Relaxed structures from a DFT study of vanadium on S's site in free-standing monolayer 2H-MoS2

They can include metastable forms and reference structures, such as a clean host or a free molecule. Learned potentials proposed many of the starting structures, and made any amorphous part.

A slab (Mo36S71V, charge -1, net moment 2 μB), relaxed in rev-vdW-DF2:
108
Lattice="19.0201 0 0 -9.5101 16.4719 0 0 0 19" pbc="T T F"
S 0.001 1.844 7.754
S 3.222 1.827 7.843
S 15.799 1.826 7.842
S -7.85 15.524 7.812
S 7.85 15.523 7.811
S 6.359 1.835 7.936
S 12.661 1.835 7.936
S -1.586 4.606 7.868
S 1.586 4.606 7.869
S 4.764 4.587 7.936
S 14.256 4.587 7.936
S 0 7.338 7.936
S -6.334 12.801 7.942
S 6.334 12.801 7.942
S 9.511 12.816 7.932
S -4.706 15.536 7.903
S -1.57 15.549 7.947
S 1.571 15.549 7.947
S 4.706 15.536 7.902
S 9.51 1.833 7.959
S 7.929 4.583 7.966
S 11.091 4.583 7.966
S -3.173 7.326 7.953
S 3.174 7.325 7.954
S 6.342 7.329 7.971
S 9.51 7.33 7.978
S 12.678 7.329 7.971
S -4.755 10.065 7.97
S -1.585 10.066 7.962
S 1.585 10.066 7.962
S 4.755 10.064 7.97
S 7.925 10.071 7.971
S 11.096 10.071 7.971
S -3.159 12.799 7.953
S 0 12.803 7.959
S 3.159 12.799 7.952
Mo 0 0.009 9.27
Mo 3.194 0.012 9.418
Mo 15.826 0.012 9.418
Mo 1.581 2.705 9.355
Mo 17.44 2.705 9.354
Mo 6.349 -0.001 9.499
Mo 12.672 -0.001 9.498
Mo 4.749 2.741 9.478
Mo 7.924 2.746 9.524
Mo 11.097 2.746 9.524
Mo 14.272 2.741 9.478
Mo -3.156 5.472 9.49
Mo 0 5.476 9.46
Mo 3.157 5.472 9.49
Mo 6.336 5.491 9.527
Mo 9.51 5.495 9.539
Mo 12.684 5.491 9.527
Mo -4.75 8.233 9.536
Mo -1.582 8.23 9.52
Mo 1.583 8.23 9.52
Mo 4.75 8.233 9.536
Mo 7.924 8.245 9.543
Mo 11.096 8.245 9.543
Mo -6.339 10.993 9.532
Mo -3.167 10.98 9.532
Mo 0 10.977 9.531
Mo 3.167 10.98 9.532
Mo 6.34 10.992 9.532
Mo 9.51 11.002 9.526
Mo -4.749 13.73 9.501
Mo -1.582 13.724 9.523
Mo 1.583 13.724 9.523
Mo 4.749 13.73 9.501
Mo -7.923 13.762 9.474
Mo 7.923 13.761 9.473
Mo 0 16.47 9.522
S 3.075 1.818 11.001
S 15.947 1.818 11.001
S -1.532 4.462 11.006
S 1.532 4.462 11.007
S -4.775 15.577 11.039
S 4.776 15.577 11.039
S -7.975 15.711 10.969
S 7.975 15.709 10.968
S 6.314 1.827 11.069
S 9.511 1.828 11.092
S 12.707 1.827 11.069
S 4.73 4.555 11.066
S 7.917 4.572 11.098
S 11.104 4.572 11.098
S 14.291 4.555 11.066
S -3.153 7.287 11.083
S 0 7.28 11.065
S 3.153 7.287 11.083
S 6.333 7.317 11.103
S 9.51 7.326 11.109
S 12.688 7.317 11.103
S -4.754 10.07 11.101
S -1.583 10.055 11.097
S 1.584 10.055 11.097
S 4.754 10.07 11.101
S 7.928 10.089 11.101
S 11.093 10.089 11.102
S -3.176 12.82 11.088
S 0 12.812 11.095
S 3.177 12.82 11.088
S -6.356 12.856 11.071
S 6.356 12.855 11.071
S 9.51 12.871 11.057
S -1.591 15.56 11.084
S 1.592 15.56 11.084
V -0.002 1.526 11.246
